Relaxed structures: Pmn21 Cu2HgSiS4(010) on Cmcm CaPtO3(010)

1 cell of Cu2HgSiS4(010) on 2 of CaPtO3(010), with [001] along [100]; the film is strained by +0.6% and −2.9% in the plane and +1.5% along its normal. The learned potential PET-MAD placed the film on the substrate, for up to three pairs of terminations. DFT then relaxed up to 6 Å on each side of the interface, with the rest of the substrate held and the rest of the film rigid, and the same atoms of each slab alone.

The interface (20 Ca, 16 Cu, 8 Hg, 60 O, 20 Pt, 32 S and 8 Si atoms), relaxed in r2SCAN+rVV10:
164
Lattice="6.284 0 0 0 7.3569 0 0 0 64" pbc="T T F"
Ca 1.565 1.84 6.848
Ca 4.707 1.84 6.848
O 1.573 3.954 7.678
O 4.715 3.954 7.678
O 1.572 7.08 7.679
O 4.714 7.08 7.679
O 3.137 1.839 8.237
O 6.279 1.839 8.237
Pt 0.003 3.727 8.956
Pt 3.145 3.727 8.956
Pt 0.001 7.309 8.956
Pt 3.143 7.309 8.956
O 0 5.518 9.764
O 3.142 5.518 9.764
O 1.572 0.293 10.241
O 4.714 0.293 10.241
O 1.573 3.386 10.239
O 4.715 3.386 10.239
Ca 0 1.838 11.4
Ca 3.142 1.838 11.4
Ca 1.572 5.518 11.44
Ca 4.714 5.518 11.44
O 0 4.026 12.616
O 3.142 4.026 12.616
O 0 7.009 12.616
O 3.142 7.009 12.616
O 1.571 1.839 13.069
O 4.713 1.839 13.069
Pt 1.571 0 13.886
Pt 4.713 0 13.886
Pt 1.571 3.679 13.886
Pt 4.713 3.679 13.886
O 1.571 5.518 14.704
O 4.713 5.518 14.704
O 0 0.347 15.157
O 3.142 0.347 15.157
O 0 3.331 15.157
O 3.142 3.331 15.157
Ca 1.571 1.839 16.337
Ca 4.713 1.839 16.337
Ca 0 5.518 16.36
Ca 3.142 5.518 16.36
O 1.571 4.026 17.54
O 4.713 4.026 17.54
O 1.571 7.009 17.54
O 4.713 7.009 17.54
O 0 1.839 17.993
O 3.142 1.839 17.993
Pt 0 0 18.811
Pt 3.142 0 18.811
Pt 0 3.679 18.811
Pt 3.142 3.679 18.811
O 0 5.518 19.629
O 3.142 5.518 19.629
O 1.571 0.347 20.082
O 4.713 0.347 20.082
O 1.571 3.331 20.082
O 4.713 3.331 20.082
Ca 0 1.839 21.262
Ca 3.142 1.839 21.262
Ca 1.571 5.518 21.285
Ca 4.713 5.518 21.285
O 0 4.026 22.465
O 3.142 4.026 22.465
O 0 7.009 22.465
O 3.142 7.009 22.465
O 1.571 1.839 22.918
O 4.713 1.839 22.918
Pt 1.571 0 23.735
Pt 4.713 0 23.735
Pt 1.571 3.679 23.735
Pt 4.713 3.679 23.735
O 1.571 5.518 24.553
O 4.713 5.518 24.553
O 0 0.347 25.006
O 3.142 0.347 25.006
O 0 3.331 25.006
O 3.142 3.331 25.006
Ca 1.572 1.839 26.171
Ca 4.714 1.839 26.172
Ca 0 5.518 26.212
Ca 3.142 5.518 26.212
O 1.57 3.996 27.364
O 4.715 3.993 27.366
O 1.57 7.038 27.364
O 4.715 7.041 27.367
O 0.004 1.839 27.839
O 3.141 1.839 27.836
Pt 3.144 0.033 28.638
Pt 6.283 0.035 28.638
Pt 3.145 3.644 28.637
Pt 6.282 3.642 28.638
O 3.165 5.517 29.389
O 6.253 5.517 29.371
O 1.575 0.288 29.869
O 4.71 0.284 29.882
O 1.575 3.389 29.868
O 4.71 3.393 29.882
Ca 1.555 5.517 30.809
Ca 4.723 5.516 30.885
S 0.124 3.857 33.078
S 0.124 7.157 33.08
S 3.018 5.505 33.268
Cu 4.34 3.862 33.96
Cu 4.339 7.148 33.962
Si 1.017 5.506 34.1
Hg 1.134 1.83 34.286
S 3.653 1.827 34.637
Hg 4.441 5.505 36.147
S 0.959 5.506 36.212
S 0.179 1.827 36.699
Si 4.312 1.826 36.707
Cu 1.273 0.006 37.538
Cu 1.27 3.649 37.538
S 3.554 0.13 37.704
S 3.551 3.523 37.7
S 0.428 3.841 39.674
S 0.431 7.173 39.673
Cu 4.451 0.011 39.779
Cu 4.445 3.642 39.771
S 3.383 5.505 40.555
Si 1.252 5.506 40.725
Hg 1.338 1.83 40.972
S 3.863 1.827 41.04
S 0.72 5.508 42.805
Hg 4.48 5.51 42.875
Si 4.393 1.828 43.12
S 0.239 1.827 43.29
Cu 1.304 3.689 44.067
Cu 1.306 7.323 44.073
S 3.571 0.164 44.175
S 3.569 3.494 44.169
S 0.428 3.841 46.192
S 0.431 7.173 46.192
Cu 4.451 0.011 46.297
Cu 4.445 3.642 46.289
S 3.383 5.505 47.073
Si 1.252 5.506 47.244
Hg 1.338 1.83 47.49
S 3.863 1.827 47.558
S 0.72 5.508 49.323
Hg 4.48 5.51 49.394
Si 4.393 1.828 49.638
S 0.239 1.827 49.808
Cu 1.304 3.689 50.585
Cu 1.306 7.323 50.591
S 3.571 0.164 50.693
S 3.569 3.494 50.687
S 0.424 3.797 52.695
S 0.427 7.227 52.699
Cu 4.441 0.03 52.823
Cu 4.438 3.623 52.815
S 3.374 5.505 53.541
Si 1.242 5.51 53.669
S 3.888 1.83 54.104
Hg 1.337 1.834 54.157
S 0.626 5.51 55.717
Hg 4.356 5.523 55.939
Si 4.323 1.835 56.232
Cu 1.456 0.073 56.44
Cu 1.46 3.59 56.432
S 0.15 1.832 56.632
S 3.509 0.16 57.242
S 3.514 3.515 57.235

The strained slab of Pmn21 Cu2HgSiS4(010) alone (16 Cu, 8 Hg, 32 S and 8 Si atoms), relaxed in r2SCAN+rVV10:
64
Lattice="6.284 0 0 0 7.3569 0 0 0 38.4" pbc="T T F"
S 0.38 3.833 7.132
S 0.381 7.175 7.135
S 3.299 5.501 7.775
Cu 4.6 3.746 7.926
Cu 4.601 7.256 7.926
Si 1.172 5.503 8.17
Hg 1.207 1.827 8.425
S 3.762 1.823 8.643
Hg 4.455 5.503 10.239
S 0.731 5.502 10.287
Si 4.381 1.823 10.693
S 0.228 1.822 10.816
Cu 1.298 3.696 11.559
Cu 1.301 7.306 11.559
S 3.57 0.117 11.681
S 3.567 3.529 11.678
S 0.426 3.835 13.691
S 0.429 7.167 13.691
Cu 4.448 0.005 13.796
Cu 4.443 3.636 13.789
S 3.381 5.499 14.572
Si 1.25 5.501 14.743
Hg 1.336 1.824 14.989
S 3.861 1.821 15.057
S 0.718 5.502 16.822
Hg 4.478 5.504 16.893
Si 4.391 1.822 17.137
S 0.237 1.821 17.307
Cu 1.302 3.683 18.084
Cu 1.304 7.317 18.09
S 3.569 0.158 18.192
S 3.567 3.488 18.186
S 0.426 3.835 20.209
S 0.429 7.167 20.209
Cu 4.448 0.005 20.315
Cu 4.443 3.636 20.307
S 3.381 5.499 21.09
Si 1.25 5.501 21.261
Hg 1.336 1.824 21.507
S 3.861 1.821 21.576
S 0.718 5.502 23.341
Hg 4.478 5.504 23.411
Si 4.391 1.822 23.655
S 0.237 1.821 23.825
Cu 1.302 3.683 24.602
Cu 1.304 7.317 24.608
S 3.569 0.158 24.711
S 3.567 3.488 24.705
S 0.422 3.792 26.713
S 0.425 7.221 26.717
Cu 4.439 0.025 26.841
Cu 4.436 3.617 26.832
S 3.372 5.5 27.558
Si 1.24 5.505 27.686
S 3.886 1.825 28.122
Hg 1.335 1.828 28.174
S 0.624 5.504 29.734
Hg 4.354 5.518 29.956
Si 4.321 1.83 30.249
Cu 1.458 3.584 30.45
Cu 1.454 0.067 30.457
S 0.147 1.827 30.649
S 3.507 0.155 31.26
S 3.512 3.51 31.252

The interface (20 Ca, 16 Cu, 8 Hg, 60 O, 20 Pt, 32 S and 8 Si atoms), relaxed in r2SCAN+rVV10:
164
Lattice="6.284 0 0 0 7.3569 0 0 0 64" pbc="T T F"
Ca 0.004 5.521 6.951
Ca 3.146 5.521 6.951
O 1.571 4.031 7.577
O 4.713 4.031 7.577
O 1.572 7.006 7.575
O 4.714 7.006 7.575
O 3.133 1.842 8.006
O 6.275 1.842 8.006
Pt 0.001 0.095 8.845
Pt 3.143 0.095 8.845
Pt 0.001 3.587 8.847
Pt 3.143 3.587 8.847
O 0.001 5.519 9.597
O 3.143 5.519 9.597
O 1.571 0.392 10.097
O 4.713 0.392 10.097
O 1.571 3.287 10.098
O 4.713 3.287 10.098
Ca 0 1.839 11.339
Ca 3.142 1.839 11.339
Ca 1.573 5.517 11.265
Ca 4.715 5.517 11.265
O 0 4.026 12.492
O 3.142 4.026 12.492
O 0 7.009 12.492
O 3.142 7.009 12.492
O 1.571 1.839 12.945
O 4.713 1.839 12.945
Pt 1.571 0 13.763
Pt 4.713 0 13.763
Pt 1.571 3.679 13.763
Pt 4.713 3.679 13.763
O 1.571 5.518 14.581
O 4.713 5.518 14.581
O 0 0.347 15.034
O 3.142 0.347 15.034
O 0 3.331 15.034
O 3.142 3.331 15.034
Ca 1.571 1.839 16.213
Ca 4.713 1.839 16.213
Ca 0 5.518 16.237
Ca 3.142 5.518 16.237
O 1.571 4.026 17.416
O 4.713 4.026 17.416
O 1.571 7.009 17.416
O 4.713 7.009 17.416
O 0 1.839 17.869
O 3.142 1.839 17.869
Pt 0 0 18.687
Pt 3.142 0 18.687
Pt 0 3.679 18.687
Pt 3.142 3.679 18.687
O 0 5.518 19.505
O 3.142 5.518 19.505
O 1.571 0.347 19.958
O 4.713 0.347 19.958
O 1.571 3.331 19.958
O 4.713 3.331 19.958
Ca 0 1.839 21.138
Ca 3.142 1.839 21.138
Ca 1.571 5.518 21.161
Ca 4.713 5.518 21.161
O 0 4.026 22.341
O 3.142 4.026 22.341
O 0 7.009 22.341
O 3.142 7.009 22.341
O 1.571 1.839 22.794
O 4.713 1.839 22.794
Pt 1.571 0 23.612
Pt 4.713 0 23.612
Pt 1.571 3.679 23.612
Pt 4.713 3.679 23.612
O 1.571 5.518 24.43
O 4.713 5.518 24.43
O 0 0.347 24.883
O 3.142 0.347 24.883
O 0 3.331 24.883
O 3.142 3.331 24.883
Ca 1.57 1.839 26.101
Ca 4.714 1.839 26.103
Ca 0 5.518 26.062
Ca 3.141 5.518 26.062
O 1.568 4.066 27.256
O 4.715 4.062 27.254
O 1.568 6.969 27.256
O 4.715 6.973 27.255
O 3.139 1.839 27.749
O 0.002 1.839 27.752
Pt 0 3.746 28.522
Pt 3.142 3.744 28.519
Pt 0 7.289 28.523
Pt 3.142 7.29 28.519
O 3.15 5.517 29.342
O 6.277 5.517 29.347
O 1.577 0.371 29.769
O 4.707 0.374 29.753
O 1.577 3.308 29.768
O 4.707 3.304 29.753
Ca 0.006 1.84 30.614
Ca 3.154 1.839 30.632
S 5.026 0.207 32.97
S 5.028 3.517 32.964
S 1.615 1.86 33.103
Cu 2.939 0.227 33.807
Cu 2.942 3.494 33.8
Si 5.915 1.863 33.972
Hg 6.037 5.537 34.175
S 2.275 5.538 34.493
Hg 3.057 1.864 36.007
S 5.845 1.864 36.086
Si 2.933 5.54 36.562
S 5.082 5.542 36.577
Cu 6.173 0.013 37.403
Cu 6.176 3.714 37.404
S 2.172 3.842 37.559
S 2.169 7.239 37.554
S 5.325 0.198 39.536
S 5.328 3.53 39.535
Cu 3.063 3.725 39.641
Cu 3.058 7.356 39.633
S 1.996 1.862 40.417
Si 6.149 1.864 40.587
Hg 6.235 5.544 40.834
S 2.475 5.541 40.902
Hg 3.093 1.867 42.737
S 5.617 1.865 42.667
Si 3.006 5.542 42.982
S 5.136 5.541 43.152
Cu 6.201 0.046 43.929
Cu 6.203 3.68 43.935
S 2.184 3.878 44.037
S 2.182 7.208 44.031
S 5.325 0.198 46.054
S 5.328 3.53 46.054
Cu 3.063 3.725 46.159
Cu 3.058 7.356 46.151
S 1.996 1.862 46.935
Si 6.149 1.864 47.106
S 2.475 5.541 47.42
Hg 6.235 5.544 47.352
S 5.617 1.865 49.185
Hg 3.093 1.867 49.255
Si 3.006 5.542 49.5
S 5.136 5.541 49.67
Cu 6.201 0.046 50.447
Cu 6.203 3.68 50.453
S 2.182 7.208 50.549
S 2.184 3.878 50.555
S 5.321 0.154 52.557
S 5.324 3.584 52.561
Cu 3.054 3.745 52.685
Cu 3.051 7.337 52.677
S 1.987 1.863 53.403
Si 6.139 1.867 53.531
S 2.501 5.544 53.966
Hg 6.234 5.548 54.019
S 5.523 1.867 55.579
Hg 2.969 1.881 55.801
Si 2.936 5.55 56.094
Cu 0.069 3.787 56.302
Cu 0.073 7.304 56.294
S 5.046 5.547 56.494
S 2.122 3.874 57.104
S 2.127 7.229 57.097

The interface (20 Ca, 16 Cu, 8 Hg, 60 O, 20 Pt, 32 S and 8 Si atoms), relaxed in r2SCAN+rVV10:
164
Lattice="6.284 0 0 0 7.3569 0 0 0 67.2" pbc="T T F"
O 0.002 3.959 7.647
O 3.143 3.959 7.647
Pt 1.571 3.803 8.797
Pt 4.713 3.803 8.797
O 1.573 5.507 9.749
O 4.715 5.507 9.749
O 0.001 3.208 10.073
O 3.143 3.208 10.073
Ca 1.569 2.01 11.313
Ca 4.711 2.01 11.313
Ca 0.002 5.407 11.28
Ca 3.144 5.407 11.28
O 1.572 7.066 12.393
O 4.714 7.066 12.393
O 1.573 4.036 12.505
O 4.715 4.036 12.505
O 3.139 1.845 12.912
O 6.281 1.845 12.912
Pt 0 0.005 13.707
Pt 3.142 0.005 13.707
Pt 0.001 3.682 13.752
Pt 3.143 3.682 13.752
O 0 5.518 14.54
O 3.142 5.518 14.54
O 1.571 0.347 14.993
O 4.713 0.347 14.993
O 1.571 3.331 14.993
O 4.713 3.331 14.993
Ca 0 1.839 16.173
Ca 3.142 1.839 16.173
Ca 1.571 5.518 16.196
Ca 4.713 5.518 16.196
O 0 4.026 17.376
O 3.142 4.026 17.376
O 0 7.009 17.376
O 3.142 7.009 17.376
O 1.571 1.839 17.829
O 4.713 1.839 17.829
Pt 1.571 0 18.647
Pt 4.713 0 18.647
Pt 1.571 3.679 18.647
Pt 4.713 3.679 18.647
O 1.571 5.518 19.464
O 4.713 5.518 19.464
O 0 0.347 19.918
O 3.142 0.347 19.918
O 0 3.331 19.918
O 3.142 3.331 19.918
Ca 1.571 1.839 21.097
Ca 4.713 1.839 21.097
Ca 0 5.518 21.121
Ca 3.142 5.518 21.121
O 1.571 4.026 22.3
O 4.713 4.026 22.3
O 1.571 7.009 22.3
O 4.713 7.009 22.3
O 0 1.839 22.753
O 3.142 1.839 22.753
Pt 0 0 23.571
Pt 3.142 0 23.571
Pt 0 3.679 23.571
Pt 3.142 3.679 23.571
O 0 5.518 24.389
O 3.142 5.518 24.389
O 1.571 0.347 24.842
O 4.713 0.347 24.842
O 1.571 3.331 24.842
O 4.713 3.331 24.842
Ca 0 1.839 26.022
Ca 3.142 1.839 26.022
Ca 1.571 5.518 26.045
Ca 4.713 5.518 26.045
O 0 4.026 27.225
O 3.142 4.026 27.225
O 0 7.009 27.225
O 3.142 7.009 27.225
O 1.571 1.839 27.678
O 4.713 1.839 27.678
Pt 1.57 3.693 28.507
Pt 4.712 3.693 28.507
Pt 1.57 7.347 28.47
Pt 4.712 7.348 28.471
O 1.568 5.522 29.324
O 4.713 5.522 29.325
O 3.141 0.331 29.708
O 6.281 0.329 29.718
O 3.141 3.386 29.8
O 6.282 3.388 29.798
Ca 1.557 1.749 30.88
Ca 4.69 1.757 30.897
Ca 0.001 5.668 30.979
Ca 3.138 5.683 30.976
O 1.584 6.772 32.234
O 4.697 6.831 32.22
O 3.108 1.777 32.322
O 6.273 1.945 32.336
Pt 6.271 0.248 33.342
Pt 3.159 0.191 33.462
O 4.762 0.953 34.376
O 1.501 0.839 34.458
S 3.139 3.079 35.435
S 3.065 6.321 35.585
Cu 0.781 6.711 35.661
Cu 1.028 2.906 36.093
S 6.118 4.778 36.111
Si 3.986 4.651 36.494
Hg 3.908 1.103 36.794
S 0.175 1.099 37.075
Hg 0.939 4.691 38.551
S 3.506 4.735 38.599
Si 0.849 1.047 39.073
S 2.988 1.041 39.18
Cu 4.054 2.927 39.911
Cu 4.074 6.524 39.917
S 0.064 6.67 40.03
S 0.045 2.758 40.061
S 3.197 3.066 42.05
S 3.2 6.398 42.05
Cu 0.93 2.867 42.147
Cu 0.935 6.593 42.155
S 6.152 4.73 42.931
Si 4.021 4.732 43.102
Hg 4.107 1.055 43.348
S 0.347 1.052 43.416
S 3.489 4.733 45.181
Hg 0.965 4.735 45.251
Si 0.878 1.053 45.496
S 3.008 1.052 45.666
Cu 4.073 2.914 46.443
Cu 4.075 6.548 46.449
S 0.054 2.719 46.545
S 0.056 6.746 46.551
S 3.197 3.066 48.568
S 3.2 6.398 48.568
Cu 0.93 2.867 48.666
Cu 0.935 6.593 48.673
S 6.152 4.73 49.449
Si 4.021 4.732 49.62
S 0.347 1.052 49.934
Hg 4.107 1.055 49.866
S 3.489 4.733 51.699
Hg 0.965 4.735 51.77
Si 0.878 1.053 52.014
S 3.008 1.052 52.184
Cu 4.073 2.914 52.961
Cu 4.075 6.548 52.967
S 0.054 2.719 53.063
S 0.056 6.746 53.069
S 3.193 3.022 55.071
S 3.196 6.452 55.075
Cu 0.922 2.848 55.191
Cu 0.926 6.613 55.199
S 6.143 4.731 55.917
Si 4.011 4.735 56.045
S 0.373 1.055 56.48
Hg 4.106 1.059 56.533
S 3.395 4.735 58.093
Hg 0.841 4.749 58.315
Si 0.807 1.061 58.608
Cu 4.229 2.815 58.808
Cu 4.225 6.655 58.816
S 2.918 1.058 59.008
S 6.283 2.741 59.611
S 6.278 6.742 59.618
